Relaxed structures: amorphous Si70Sr15Ti15 oxide

A learned potential made each cell by melting and quenching, and DFT then relaxed it at 0 K.

A cell of the glass, with its volume free (O63Si24Sr5Ti5), relaxed in r2SCAN+rVV10:
97
Lattice="11.18 0 0 0 11.18 0 0 0 11.18" pbc="T T T"
Si 10.407 6.529 0.084
Si 4.82 1.932 0.188
Ti 0.025 2.336 0.299
O 0.69 5.834 0.287
Si 4.657 5.034 0.485
O 3.368 1.446 0.591
O 10.3 7.998 0.672
Si 3.449 8.752 0.682
O 5.914 10.308 0.715
O 8.29 0.283 0.754
O 0.866 0.633 0.811
O 2.243 7.75 1.022
Si 6.269 8.734 1.042
O 3.186 5.287 1.065
O 9.394 5.665 1.09
O 6.045 1.614 1.212
O 9.541 3.046 1.183
O 2.916 10.165 1.218
Si 1.885 6.214 1.293
Si 2.363 0.482 1.411
O 4.771 8.168 1.424
Si 6.897 0.191 1.498
O 5.836 5.318 1.556
O 1.089 3.232 1.716
Si 9.397 4.365 2.081
O 7.409 8.802 2.109
Sr 9.1 7.522 2.793
O 7.98 4.606 2.901
O 1.391 6.005 2.867
O 2.456 0.878 2.982
Si 6.477 5.22 3.024
O 6.987 0.119 3.126
Ti 1.216 3.885 3.303
O 10.465 4.502 3.293
O 3.029 3.812 3.69
O 6.538 6.719 3.656
O 0.03 8.378 3.894
O 5.67 4.212 3.95
O 9.196 9.947 4.031
O 0.486 10.954 4.213
Si 1.511 1.011 4.28
Si 7.658 10.478 4.333
O 0.666 2.383 4.371
Ti 0.67 6.678 4.537
Si 10.709 9.741 4.602
Si 4.259 4.023 4.716
O 6.825 9.177 4.791
Si 6.328 7.647 5.016
O 9.971 6.585 5.265
O 0.989 4.954 5.36
O 1.977 7.476 5.409
O 4.514 2.611 5.516
O 7.806 0.362 5.557
O 2.454 0.868 5.627
Sr 9.821 3.673 5.612
O 4.862 7.683 5.616
O 3.977 5.275 5.68
O 7.416 6.939 5.987
O 10.753 9.714 6.234
Si 3.348 1.996 6.44
Si 8.93 6.799 6.494
Ti 3.363 6.867 6.457
O 2.473 3.231 6.922
Si 1.479 4.514 6.923
Si 8.165 0.699 7.11
O 9.2 1.911 7.254
O 8.963 5.436 7.371
O 0.101 3.968 7.547
O 2.225 5.805 7.543
O 9.251 8.012 7.484
Sr 1.744 10.361 7.589
O 4.002 1.144 7.657
O 3.323 8.396 7.715
Si 9.934 9.455 7.667
O 8.717 10.522 7.825
O 6.748 1.05 7.881
O 0.688 1.226 8.02
Si 5.308 0.625 8.481
O 5.113 10.215 8.54
O 5.644 7.651 8.624
Ti 10.82 2.401 8.673
Si 4.461 8.75 8.797
O 11 9.561 8.827
Si 8.902 5.276 9.009
O 9.159 3.764 9.35
O 7.379 5.74 9.428
O 9.924 6.306 9.738
O 5.313 1.32 9.939
Si 6.252 6.791 9.858
O 0.734 3.135 10.126
O 10.122 1.421 10.217
O 3.75 8.83 10.26
O 4.956 5.991 10.411
Sr 7.894 2.262 10.57
O 6.794 7.87 10.931
O 4.837 3.522 11.143
Sr 10.215 10.251 11.061

A cell of the glass, with its volume free (O63Si24Sr5Ti5), relaxed in r2SCAN+rVV10:
97
Lattice="10.9714 0 0 0 10.9714 0 0 0 10.9714" pbc="T T T"
Ti 8.448 3.053 0.036
Si 0.04 8.947 0.049
O 10.939 6.118 0.242
Si 4.2 0.951 0.327
O 10.118 3.651 0.29
Si 8.237 8.978 0.581
O 7.068 4.761 0.713
Si 6.534 6.316 0.662
O 1.514 8.657 0.72
O 7.664 7.46 0.76
O 3.115 10.832 0.917
O 4.106 4.409 1.029
Si 10.943 4.77 1.115
O 9.802 8.851 1.105
O 7.395 2.277 1.376
O 1.522 4.412 1.456
O 3.928 8.384 1.453
Si 2.696 9.45 1.54
O 7.469 10.109 1.538
O 4.842 1.817 1.561
Ti 5.727 3.502 1.649
O 5.66 6.498 2.044
Si 2.973 4.639 2.155
Ti 7.29 0.705 2.421
O 10.105 4.847 2.477
O 3.074 6.241 2.52
Si 4.351 7.297 2.603
O 2.272 9.619 3.092
O 8.879 0.959 3.307
O 5.912 3.904 3.257
O 2.647 1.232 3.534
O 3.213 3.812 3.478
O 8.944 6.922 3.578
Si 9.661 5.502 3.847
O 9.05 9.459 3.787
O 6.218 0.659 3.921
O 4.726 7.809 4.026
O 0.323 0.054 4.064
Si 1.935 10.856 4.071
Si 9.694 10.867 4.215
Si 3.104 2.518 4.41
O 8.414 4.666 4.517
Si 8.856 8.125 4.669
O 10.93 5.576 4.837
Sr 6.152 5.911 4.769
O 4.501 2.283 5.199
Si 5.961 1.515 5.325
O 9.977 2.788 5.275
O 1.827 2.926 5.324
O 7.198 2.594 5.502
O 7.52 8.003 5.54
O 2.579 10.652 5.548
Si 8.535 3.465 5.609
O 10.127 8.03 5.691
Sr 5.379 9.264 5.793
O 2.076 7.65 5.876
O 9.451 10.892 5.852
Si 0.423 2.823 6.078
Ti 0.502 6.81 6.11
O 5.986 0.514 6.561
O 4.741 6.882 6.605
O 0.486 1.379 6.772
Si 10.575 0.075 7.005
O 2.353 5.622 6.995
O 8.628 4.159 7.058
Si 3.184 7.215 7.08
Si 2.337 10.244 7.122
O 0.364 3.966 7.207
O 0.722 9.886 7.232
O 3.326 9.011 7.389
O 10.863 6.633 7.783
Si 1.686 4.523 7.974
Sr 8.707 8.077 7.98
O 2.671 0.503 8.144
O 7.007 5.885 8.069
O 6.236 8.587 8.195
O 2.571 3.213 8.318
O 9.713 0.208 8.369
Si 8.141 4.793 8.465
Ti 5.521 7.039 8.481
O 3.569 7 8.7
Sr 6.891 0.107 8.857
Si 2.279 1.79 9.082
O 9.263 5.658 9.295
O 7.724 3.512 9.377
O 1.197 5.262 9.354
O 0.677 1.749 9.469
Si 10.811 6.284 9.495
O 10.861 7.966 9.723
Si 10.409 0.748 9.784
O 8.242 9.395 10.016
O 5.347 0.298 10.45
O 3.192 1.88 10.393
O 5.556 6.586 10.362
O 9.111 1.393 10.499
O 0.131 10.481 10.526
Sr 2.934 6.482 10.812

A cell of the glass, with its volume free (O63Si24Sr5Ti5), relaxed in r2SCAN+rVV10:
97
Lattice="11.209 0 0 0 11.209 0 0 0 11.209" pbc="T T T"
O 10.99 0.09 0.162
O 9.072 2.014 0.412
O 9.203 8.417 0.368
O 5.505 4.372 0.603
Si 10.096 7.117 0.658
Sr 1.585 3.494 0.888
O 5.153 6.907 0.983
O 0.363 7.596 1.047
O 2.665 8.224 0.983
O 8.509 10.836 0.984
Si 9.765 0.676 1.057
Si 5.587 2.816 1.056
O 6.754 8.928 1.174
O 4.059 2.327 1.277
Si 8.3 9.31 1.394
O 2.987 10.935 1.485
O 9.404 6.345 1.869
Si 5.717 8.008 2.003
Si 3.119 9.424 1.973
O 10.873 4.047 2.182
Si 1.487 7.585 2.217
O 8.147 4.251 2.365
O 6.305 2.488 2.492
O 4.566 9.008 2.536
O 10.279 0.81 2.556
Ti 3.407 1.151 2.604
Si 9.602 4.909 2.558
O 2.357 6.213 2.578
O 1.931 1.929 2.987
O 1.916 9.03 3.041
O 8.705 9.062 2.979
O 6.409 7.305 3.275
Si 7.356 3.314 3.429
O 0.292 7.35 3.53
Sr 10.935 9.999 3.663
O 4.269 0.228 3.956
O 3.689 4.482 4.027
Si 2.634 5.699 4.099
Sr 10.882 2.396 4.19
O 9.837 5.3 4.208
O 6.356 4.352 4.277
Ti 7.44 8.401 4.322
O 8.381 2.746 4.488
Si 11.144 6.205 4.595
O 1.204 5.163 4.707
O 6.268 9.745 4.798
Si 4.932 4.129 5.011
O 3.157 6.913 5.022
Si 4.877 10.487 5.125
O 10.987 0.297 5.498
O 4.81 2.6 5.501
O 3.724 9.414 5.544
O 8.038 7.405 5.554
O 10.865 6.858 6.045
Sr 8.053 5.001 6.086
Si 3.266 8.03 6.186
O 4.943 5.109 6.272
O 5.115 0.185 6.459
Si 5.283 1.737 6.796
Si 10.362 10.963 6.85
O 1.796 8.226 6.881
O 10.568 9.331 6.913
O 8.766 0.133 6.968
O 6.841 2.094 7.118
Si 0.209 7.978 7.093
O 9.436 2.673 7.437
O 4.29 7.581 7.392
O 1.664 2.425 7.567
Si 8.27 1.525 7.66
Ti 4.701 5.861 7.926
O 4.335 2.133 8.049
O 2.861 5.426 8.029
O 11.03 0.47 8.185
O 6.572 5.223 8.177
Ti 11.161 2.5 8.309
O 9.052 5.631 8.479
O 0.015 7.251 8.536
O 0.352 4.645 8.634
Si 2.838 2.078 8.674
Si 10.546 5.892 9.093
Si 1.995 4.78 9.226
O 8.109 1.22 9.253
Si 7.693 5.168 9.335
O 2.505 0.75 9.503
O 1.084 9.576 9.562
O 2.714 3.382 9.687
O 4.673 6.051 9.823
Ti 0.789 11.207 9.83
O 8.06 3.719 9.916
Sr 2.596 7.796 9.857
O 0.175 2.343 9.97
Si 7.918 2.219 10.516
O 1.789 5.617 10.548
O 7.175 6.062 10.595
O 10.228 6.061 10.649
O 6.422 2.028 11.122
Si 5.631 5.823 11.116

A cell of the glass, with its volume free (O65Si24Sr5Ti6), relaxed in r2SCAN+rVV10:
100
Lattice="11.137 0 0 0 11.137 0 0 0 11.137" pbc="T T T"
Sr 10.248 1.471 0.084
Ti 10.818 8.247 0.222
O 1.496 8.909 0.194
Si 4.695 3.714 0.416
O 4.661 8.759 0.433
Ti 2.956 7.985 0.517
Si 6.243 8.454 0.589
O 9.675 6.85 0.659
O 6.583 6.879 0.654
O 0.559 5.018 0.774
O 9.421 3.636 0.996
Sr 6.782 0.668 1.061
O 2.456 1.298 1.082
O 3.469 4.538 1.068
O 5.465 2.877 1.53
O 9.017 0.011 1.695
Ti 1.978 5.209 1.792
O 2.394 7.017 2.019
O 10.628 8.851 1.997
O 6.714 9.1 2.007
O 0.38 0.092 2.055
Si 1.89 0.523 2.367
Si 10.162 10.344 2.447
Si 8.701 3.603 2.45
O 8.024 5.082 2.558
O 7.592 2.459 2.764
O 2.877 10.423 2.791
O 5.245 0.634 2.953
O 1.684 4.271 3.338
Ti 5.742 2.641 3.45
Si 6.414 8.583 3.519
O 1.782 1.591 3.555
O 9.896 3.333 3.552
O 6.379 6.978 3.623
Si 4.301 10.689 3.658
Si 7.161 5.573 3.846
O 3.964 3.056 3.888
O 4.954 9.207 3.874
Si 2.379 3.001 4.047
O 6.076 4.413 4.135
Sr 1.38 8.011 4.071
O 10.016 10.239 4.086
O 7.595 9.175 4.407
O 10.646 6.863 4.603
O 8.238 5.7 5.039
O 3.777 0.072 5.08
Si 9.968 3.103 5.141
Si 8.789 9.97 5.12
O 6.119 1.912 5.168
Si 9.78 5.964 5.526
O 2.784 6.505 5.545
O 8.187 0.225 5.641
O 10.931 1.888 5.596
O 2.12 3.003 5.67
O 8.5 2.818 5.772
O 10.395 4.472 5.904
Si 7.443 1.595 5.981
Sr 4.348 4.283 6.167
O 2.647 9.062 6.153
O 9.284 9.09 6.385
Si 3.088 10.622 6.414
Si 1.169 1.936 6.473
O 1.77 0.446 6.636
Si 3.003 7.523 6.737
O 7.059 7.763 6.986
O 9.464 6.524 7.058
O 6.217 5.248 7.32
O 4.507 7.377 7.336
Si 8.641 7.908 7.289
O 7.202 1.72 7.593
O 4.153 10.657 7.605
O 4.164 2.362 7.703
Si 5.964 6.778 7.709
O 0.791 2.591 7.899
O 1.946 7.375 7.977
Sr 8.343 4.15 8.057
Ti 4.334 0.994 8.689
O 8.221 10.731 8.8
O 1.742 4.907 8.869
O 8.785 8.169 8.869
Si 7.414 0.997 9.045
Si 0.792 3.634 9.13
Si 1.639 6.497 9.289
O 6.149 6.888 9.327
O 10.434 4.096 9.509
O 2.759 0.617 9.665
O 5.949 0.712 9.675
Si 8.496 9.464 9.761
O 8.255 1.916 10.03
O 0.215 6.869 9.973
O 8.168 5.333 10.209
O 1.281 2.705 10.409
O 2.853 6.736 10.37
O 3.979 2.655 10.521
Si 6.683 5.897 10.5
O 9.878 9.654 10.602
Si 2.608 1.803 10.707
O 5.677 4.64 10.679
O 7.179 9.315 10.703
Ti 9.957 5.224 11.099

A cell of the glass, with its volume free (O66Si25Sr6Ti5), relaxed in r2SCAN+rVV10:
102
Lattice="11.1819 0 0 0 11.1819 0 0 0 11.1819" pbc="T T T"
Ti 5.595 1.021 0.045
Si 8.808 5.522 0.069
Sr 6.056 8.094 0.322
O 0.732 9.66 0.378
O 3.382 8.051 0.668
O 4.156 10.867 0.728
O 6.853 10.646 0.768
Sr 8.62 1.887 0.938
O 9.276 9.675 1.019
Si 1.154 3.765 1.335
O 1.747 2.268 1.38
Si 10.777 10.104 1.45
O 10.933 0.576 1.629
O 10.755 3.65 1.639
O 6.182 1.956 1.715
O 8.884 5.373 1.693
Si 7.938 10.207 1.872
O 2.164 10.993 2.124
O 1.22 7.515 2.283
Si 3.802 10.937 2.325
Si 1.155 1.11 2.352
O 4.319 3.758 2.394
O 1.864 4.686 2.436
Si 9.622 4.288 2.667
Ti 3.003 7.976 2.699
O 7.296 8.902 2.72
O 8.425 0.224 2.759
Si 5.193 2.456 2.858
O 3.809 6.368 2.929
O 4.173 9.488 2.873
O 10.988 9.616 3.001
O 4.193 1.133 3.111
O 8.789 3.021 3.1
Si 3.329 4.835 3.082
Si 0.597 8.313 3.577
O 0.995 1.49 3.879
O 10.351 5.027 3.891
O 2.05 8.625 4.24
O 5.705 2.89 4.349
Si 6.955 8.809 4.319
Sr 9.763 1.13 4.397
O 10.677 7.569 4.513
O 5.747 5.573 4.646
O 3.151 4.424 4.655
O 5.455 8.226 4.779
O 7.272 10.241 4.96
Si 10.735 6.05 5.056
O 7.671 7.513 5.1
Si 5.987 4.122 5.386
O 1.087 5.846 5.484
Si 6.153 6.901 5.475
Sr 3.047 1.715 5.61
O 7.558 4.276 5.746
O 4.942 0.203 5.76
Si 2.403 5.078 5.949
Si 6.487 0.037 6.019
O 7.44 1.394 6.033
O 9.752 5.718 6.322
O 9.556 2.974 6.528
O 5.058 4.088 6.694
Si 8.82 4.442 6.723
O 1.953 3.722 6.765
O 3.303 6.029 6.889
O 9.533 0.448 7.135
Si 8.597 1.762 7.128
O 5.981 6.675 7.083
O 1.836 0.379 7.341
O 6.686 10.471 7.454
Sr 3.98 10.471 7.89
Ti 4.727 5.573 8.012
O 4.286 1.762 8.084
O 9.884 9.114 8.101
O 8.335 4.736 8.242
Si 1.805 3.803 8.398
Sr 8.421 7.316 8.439
O 7.983 2.316 8.474
Si 9.758 10.625 8.47
O 0.727 4.993 8.677
Si 1.24 0.812 8.75
O 1.195 2.431 8.941
O 3.3 4.202 8.946
O 5.969 4.415 9.068
Si 6.95 10.313 9.07
O 10.982 0.224 9.214
Ti 4.647 2.843 9.34
Si 7.439 3.633 9.337
O 6.786 8.771 9.39
O 8.422 10.944 9.41
O 4.244 6.721 9.569
O 2.928 9.039 9.648
O 5.68 11.115 9.694
O 2.236 0.295 9.973
Si 0.633 5.597 10.187
O 6.499 2.412 10.271
O 1.573 6.891 10.251
Si 3.045 7.535 10.304
O 10.291 5.894 10.608
O 8.382 4.019 10.665
O 7.771 6.607 10.779
O 4.123 2.004 10.868
O 1.331 4.435 11.076
Ti 2.45 10.149 11.102

A cell of the glass, with its volume free (O65Si25Sr5Ti5), relaxed in r2SCAN+rVV10:
100
Lattice="11.1686 0 0 0 11.1686 0 0 0 11.1686" pbc="T T T"
O 10.518 8.805 0.106
Si 7.563 4.307 0.191
O 4.608 7.089 0.354
O 6.811 5.707 0.502
Si 3.382 10.522 0.592
O 1.87 6.752 0.736
Si 6.148 7.159 0.728
O 0.736 1.673 0.886
Si 1.668 3.006 0.952
O 8.649 4.077 1.368
O 3.165 2.732 1.469
O 4.597 9.996 1.555
O 5.627 1.339 1.71
Si 10.527 9.134 1.664
O 2.177 10.84 1.658
O 0.856 4.085 1.867
Si 0.855 0.52 2.012
O 10.716 10.715 2.026
Si 1.782 7.224 2.242
O 6.535 7.76 2.23
O 0.572 8.331 2.445
O 9.171 8.573 2.424
O 3.238 7.738 2.709
Ti 5.552 10.966 2.742
Ti 4.373 2.446 2.892
Si 8.764 4.28 2.984
Si 7.631 8.661 3.024
O 7.275 10.256 3.057
O 5.446 3.861 3.169
O 10.096 5.289 3.221
Si 0.456 4.757 3.268
O 0.942 1.297 3.439
O 7.574 5.344 3.388
O 1.344 6.123 3.406
O 8.908 2.918 3.734
O 4.719 0.859 3.894
Si 4.219 7.605 3.956
O 3.052 2.88 4.093
Si 6.146 5.021 4.055
O 5.118 6.304 4.099
O 4.898 9.127 4.244
Si 1.575 2.397 4.466
O 0.67 3.751 4.507
O 7.723 8.069 4.533
Sr 8.821 0.731 4.593
Sr 10.438 7.675 4.635
O 10.647 10.095 5.15
O 2.872 10.656 5.203
O 3.219 7.837 5.296
Si 3.808 9.397 5.49
O 6.44 4.562 5.56
O 1.574 1.725 5.923
O 7.198 1.906 6.027
Si 7.621 8.425 6.167
O 7.792 9.995 6.303
Si 2.368 0.423 6.463
Si 6.522 3.26 6.52
O 0.096 6.759 6.649
O 8.789 7.393 6.648
Si 10.941 10.428 6.67
O 4.951 3.057 6.929
O 6.278 7.86 6.936
O 4.322 9.508 6.982
O 10.205 0.711 7.096
Sr 2.331 6.255 7.248
O 1.313 10.633 7.193
O 3.574 0.865 7.403
Si 9.951 6.675 7.565
O 10.465 9.296 7.697
O 9.552 5.084 7.763
Sr 7.559 0.499 7.949
O 7.289 3.725 7.895
Si 5.178 8.514 7.953
Si 4.335 2.114 8.082
O 1.137 4.548 8.335
Si 10.577 1.303 8.62
Si 8.722 3.973 8.567
O 9.443 2.494 8.739
O 4.256 7.463 8.72
O 0.885 1.911 8.786
O 3.283 3.005 8.909
O 5.537 1.569 9.02
O 5.809 9.603 8.986
Si 1.7 3.29 9.077
O 9.982 7.309 9.074
O 8.302 9.596 9.323
O 1.787 7.096 9.39
Ti 10.065 9.263 9.464
O 10.357 0.03 9.585
O 8.554 4.556 10.072
Si 6.924 9.606 10.155
Ti 3.103 7.584 10.411
Sr 0.095 5.793 10.467
O 1.553 3.682 10.67
O 2.885 9.363 10.754
O 6.814 11.081 10.841
O 3.966 0.634 10.95
Ti 5.688 1.383 10.923
O 6.939 8.278 11.015
O 6.579 3.051 11.088
